Relaxed structures from a DFT study of C on O's site next to N on O's site in Ga2O3 (C2/m); at a 3-fold site of O

They can include metastable forms, forms that only their symmetry keeps from distorting, and reference structures, such as a clean host or a free molecule. Many lattices were held, and may come from another functional. Learned potentials proposed many of the starting structures, and made any amorphous part.

A supercell with the defect (1 C, 32 Ga, 1 N and 46 O atoms, charge -1), relaxed in r2SCAN:
80
Lattice="-7.5171 -1.5199 5.6388 -6.1283 7.5996 -0.0022 -4.7395 -7.5996 -5.6432" pbc="T T T"
O -8.812 -3.001 -5.278
Ga -6.933 -6.059 -4.583
Ga -6.94 -3.015 -4.576
O -5.022 -6.072 -4.31
O -11.158 -1.508 -4.272
Ga -10.176 -3.044 -4.003
Ga -10.162 0.009 -3.992
O -7.277 -7.593 -3.432
O -7.265 -4.534 -3.42
O -7.254 -1.487 -3.393
O -9.719 -6.095 -2.251
O -9.728 -3.067 -2.232
O -3.618 -1.487 -2.182
O -9.708 0 -2.218
O -9.744 3.073 -2.235
Ga -12.951 -3.056 -1.66
Ga -12.955 -0.004 -1.663
Ga -6.82 -4.549 -1.644
Ga -6.823 -1.499 -1.594
Ga -6.808 1.517 -1.597
O -11.961 -4.578 -1.379
O -11.969 -1.526 -1.351
O -11.962 1.516 -1.377
O -5.8 3.058 -1.387
O -5.833 -3.038 -1.347
Ga -10.049 -7.609 -1.087
Ga -10.053 -4.585 -1.076
Ga -10.061 -1.544 -1.071
Ga -10.058 1.543 -1.07
Ga -3.921 -3.029 -1.028
Ga -3.962 0.005 -0.966
N -5.958 0.005 -0.784
O -8.176 -4.609 -0.363
O -8.256 -1.683 -0.422
O -14.292 -0.01 -0.357
O -8.248 1.67 -0.434
O -8.144 4.563 -0.372
O -14.286 -3.017 -0.349
O -2.038 0.008 -0.347
O -10.222 -6.114 0.337
O -10.256 -3.09 0.348
O -16.343 -1.511 0.342
O -10.192 -0.007 0.343
O -4.014 -1.604 0.385
O -4.008 1.626 0.382
O -10.246 3.059 0.354
C -6.353 -0.005 0.73
Ga -8.353 -3.058 1.027
Ga -8.301 -0.01 1.027
Ga -8.337 3.038 1.02
Ga -14.454 -1.512 1.052
Ga -14.456 1.502 1.053
Ga -8.324 6.07 1.053
O -12.555 -4.539 1.36
O -6.458 -3.087 1.411
O -12.549 -1.503 1.429
O -12.538 1.504 1.374
O -6.435 3.062 1.361
Ga -11.563 -6.06 1.634
Ga -5.485 -1.499 1.593
Ga -5.475 1.478 1.594
Ga -11.551 -3.033 1.676
Ga -11.509 0.003 1.669
Ga -11.552 3.034 1.674
O -8.725 -4.582 2.2
O -8.748 -1.545 2.194
O -14.779 -0.014 2.243
O -8.735 1.521 2.19
O -8.666 4.547 2.214
O -11.054 3.04 3.444
O -11.101 6.073 3.392
O -11.106 -0.018 3.457
Ga -8.227 1.517 3.948
Ga -8.255 -1.537 3.959
Ga -14.339 3.032 3.963
O -7.219 -0.017 4.156
O -13.354 4.561 4.263
Ga -11.413 1.524 4.611
Ga -11.438 4.571 4.573
O -9.517 1.554 5.285

A supercell with the defect (1 C, 32 Ga, 1 N and 46 O atoms, charge -1), relaxed in HSE06:
80
Lattice="-7.5171 -1.5199 5.6388 -6.1283 7.5996 -0.0022 -4.7395 -7.5996 -5.6432" pbc="T T T"
O -8.809 -2.999 -5.266
Ga -6.933 -6.06 -4.581
Ga -6.938 -3.016 -4.574
O -5.021 -6.073 -4.309
O -11.155 -1.508 -4.278
Ga -10.181 -3.042 -4.005
Ga -10.169 0.008 -3.995
O -7.257 -7.593 -3.428
O -7.245 -4.535 -3.418
O -7.225 -1.486 -3.39
O -9.751 -6.096 -2.254
O -9.752 -3.067 -2.233
O -3.647 -1.488 -2.186
O -9.727 0.001 -2.221
O -9.765 3.074 -2.238
Ga -12.944 -3.053 -1.658
Ga -12.947 -0.003 -1.659
Ga -6.814 -4.551 -1.642
Ga -6.818 -1.503 -1.589
Ga -6.805 1.519 -1.593
O -11.967 -4.575 -1.371
O -11.969 -1.525 -1.352
O -11.963 1.516 -1.372
O -5.805 3.058 -1.381
O -5.838 -3.042 -1.341
Ga -10.054 -7.608 -1.088
Ga -10.056 -4.584 -1.077
Ga -10.059 -1.543 -1.073
Ga -10.056 1.544 -1.074
Ga -3.923 -3.029 -1.029
Ga -3.968 0.004 -0.97
N -5.964 0.004 -0.781
O -8.179 -4.613 -0.375
O -14.288 -3.015 -0.36
O -8.258 -1.691 -0.433
O -14.294 -0.009 -0.368
O -2.043 0.008 -0.357
O -8.251 1.678 -0.444
O -8.147 4.565 -0.384
O -10.219 -6.115 0.348
O -10.252 -3.093 0.361
O -4.012 -1.605 0.391
O -16.34 -1.511 0.353
O -10.185 -0.008 0.356
O -4.005 1.626 0.388
O -10.242 3.06 0.365
C -6.353 -0.005 0.719
Ga -8.349 -3.057 1.028
Ga -8.298 -0.01 1.036
Ga -8.333 3.038 1.02
Ga -14.45 -1.512 1.053
Ga -14.452 1.502 1.054
Ga -8.324 6.07 1.055
O -12.552 -4.542 1.355
O -6.452 -3.088 1.404
O -12.539 -1.505 1.409
O -12.531 1.503 1.368
O -6.43 3.066 1.354
Ga -11.57 -6.061 1.631
Ga -5.49 -1.5 1.588
Ga -5.482 1.482 1.587
Ga -11.558 -3.035 1.671
Ga -11.515 0.001 1.665
Ga -11.557 3.034 1.67
O -8.696 -4.582 2.202
O -8.72 -1.546 2.201
O -14.75 -0.016 2.245
O -8.707 1.523 2.196
O -8.644 4.548 2.217
O -11.08 3.04 3.443
O -11.131 6.076 3.39
O -11.132 -0.02 3.453
Ga -8.248 -1.537 3.966
Ga -8.221 1.519 3.955
Ga -14.333 3.032 3.967
O -7.229 -0.015 4.176
O -13.359 4.561 4.268
Ga -11.417 1.522 4.609
Ga -11.441 4.572 4.57
O -9.522 1.555 5.275

A supercell with the defect (1 C, 32 Ga, 1 N and 46 O atoms, charge -1), relaxed in PBEsol:
80
Lattice="-7.5171 -1.5199 5.6388 -6.1283 7.5996 -0.0022 -4.7395 -7.5996 -5.6432" pbc="T T T"
O -8.813 -3.001 -5.278
Ga -6.933 -6.06 -4.579
Ga -6.938 -3.016 -4.574
O -5.02 -6.072 -4.314
O -11.157 -1.509 -4.27
Ga -10.177 -3.044 -4.002
Ga -10.164 0.008 -3.992
O -7.282 -7.594 -3.43
O -7.27 -4.534 -3.42
O -7.256 -1.486 -3.394
O -9.718 -6.096 -2.253
O -9.722 -3.067 -2.232
O -3.613 -1.487 -2.182
O -9.702 0 -2.219
O -9.738 3.072 -2.236
Ga -12.949 -3.055 -1.661
Ga -12.952 -0.003 -1.663
Ga -6.818 -4.549 -1.645
Ga -6.82 -1.499 -1.597
Ga -6.807 1.517 -1.6
O -11.964 -4.578 -1.378
O -11.962 1.517 -1.378
O -5.801 3.057 -1.389
O -5.834 -3.038 -1.346
O -11.969 -1.526 -1.348
Ga -10.052 -7.608 -1.089
Ga -10.054 -4.585 -1.079
Ga -10.059 -1.543 -1.073
Ga -10.056 1.542 -1.073
Ga -3.92 -3.029 -1.031
Ga -3.967 0.005 -0.968
N -5.964 0.005 -0.775
O -8.175 -4.61 -0.363
O -8.253 -1.683 -0.423
O -14.291 -0.009 -0.357
O -8.246 1.67 -0.433
O -8.143 4.563 -0.372
O -14.286 -3.016 -0.35
O -2.039 0.008 -0.346
O -10.221 -6.114 0.337
O -10.255 -3.09 0.347
O -16.343 -1.511 0.341
O -10.189 -0.007 0.343
O -4.016 -1.604 0.385
O -4.01 1.624 0.383
O -10.245 3.059 0.354
C -6.351 -0.005 0.717
Ga -8.351 -3.058 1.029
Ga -8.295 -0.011 1.031
Ga -8.337 3.037 1.024
Ga -14.451 -1.512 1.052
Ga -14.453 1.502 1.056
Ga -8.324 6.07 1.056
O -12.552 -4.539 1.359
O -6.457 -3.087 1.415
O -12.545 -1.503 1.434
O -12.534 1.503 1.373
O -6.434 3.062 1.362
Ga -11.564 -6.06 1.634
Ga -5.491 -1.496 1.595
Ga -5.482 1.476 1.595
Ga -11.549 -3.032 1.676
Ga -11.505 0.003 1.671
Ga -11.552 3.034 1.674
O -8.729 -4.582 2.201
O -8.756 -1.546 2.194
O -14.781 -0.016 2.243
O -8.744 1.521 2.191
O -8.672 4.548 2.215
O -11.05 3.041 3.444
O -11.1 6.076 3.39
O -11.101 -0.019 3.459
Ga -8.229 1.518 3.947
Ga -8.257 -1.537 3.958
Ga -14.338 3.032 3.963
O -7.223 -0.016 4.148
O -13.358 4.562 4.264
Ga -11.415 1.524 4.609
Ga -11.44 4.573 4.568
O -9.517 1.554 5.287

A supercell with the defect (1 C, 32 Ga, 1 N and 46 O atoms, charge -1), relaxed in RPBE:
80
Lattice="-7.5171 -1.5199 5.6388 -6.1283 7.5996 -0.0022 -4.7395 -7.5996 -5.6432" pbc="T T T"
O -8.823 -3 -5.293
Ga -6.941 -6.059 -4.569
Ga -6.947 -3.014 -4.566
O -5.023 -6.071 -4.312
O -11.165 -1.511 -4.251
Ga -10.173 -3.049 -4.002
Ga -10.158 0.008 -3.991
O -7.328 -7.594 -3.423
O -7.316 -4.531 -3.412
O -7.31 -1.485 -3.388
O -9.662 -6.097 -2.26
O -9.674 -3.069 -2.24
O -3.56 -1.485 -2.183
O -9.657 -0.001 -2.227
O -9.691 3.071 -2.244
Ga -12.955 -3.06 -1.66
Ga -12.96 -0.004 -1.664
Ga -6.823 -4.545 -1.645
Ga -6.824 -1.493 -1.602
Ga -6.809 1.515 -1.604
O -11.957 -4.584 -1.392
O -5.825 -3.033 -1.361
O -11.956 1.518 -1.397
O -5.792 3.057 -1.408
O -11.967 -1.528 -1.348
Ga -10.041 -7.609 -1.098
Ga -10.044 -4.587 -1.088
Ga -10.053 -1.543 -1.083
Ga -10.05 1.54 -1.081
Ga -3.908 -3.03 -1.04
Ga -3.962 0.007 -0.97
N -5.959 0.006 -0.779
O -8.247 -1.68 -0.413
O -8.239 1.664 -0.422
O -8.131 4.562 -0.358
O -8.165 -4.609 -0.349
O -14.276 -3.015 -0.335
O -14.28 -0.01 -0.342
O -2.027 0.01 -0.332
O -10.232 -6.116 0.321
O -10.269 -3.09 0.332
O -16.355 -1.51 0.326
O -10.203 -0.009 0.327
O -10.258 3.058 0.34
O -4.023 -1.606 0.379
O -4.018 1.628 0.377
C -6.351 -0.007 0.724
Ga -8.362 -3.059 1.036
Ga -8.295 -0.012 1.028
Ga -8.348 3.036 1.034
Ga -14.461 -1.51 1.06
Ga -14.463 1.502 1.066
Ga -8.332 6.07 1.066
O -12.559 -4.534 1.376
O -6.468 -3.086 1.435
O -12.541 1.502 1.384
O -6.443 3.057 1.378
O -12.56 -1.5 1.482
Ga -11.559 -6.057 1.634
Ga -5.489 -1.492 1.6
Ga -5.479 1.468 1.602
Ga -11.54 -3.028 1.682
Ga -11.494 0.004 1.675
Ga -11.547 3.035 1.677
O -8.782 -4.581 2.208
O -8.805 -1.544 2.193
O -8.794 1.515 2.191
O -8.718 4.545 2.224
O -14.835 -0.014 2.25
O -10.999 3.043 3.437
O -11.046 6.075 3.382
O -11.05 -0.018 3.458
Ga -8.269 -1.537 3.95
Ga -8.236 1.513 3.939
Ga -14.343 3.032 3.96
O -7.208 -0.02 4.102
O -13.353 4.565 4.255
Ga -11.403 1.526 4.603
Ga -11.432 4.574 4.559
O -9.503 1.555 5.299
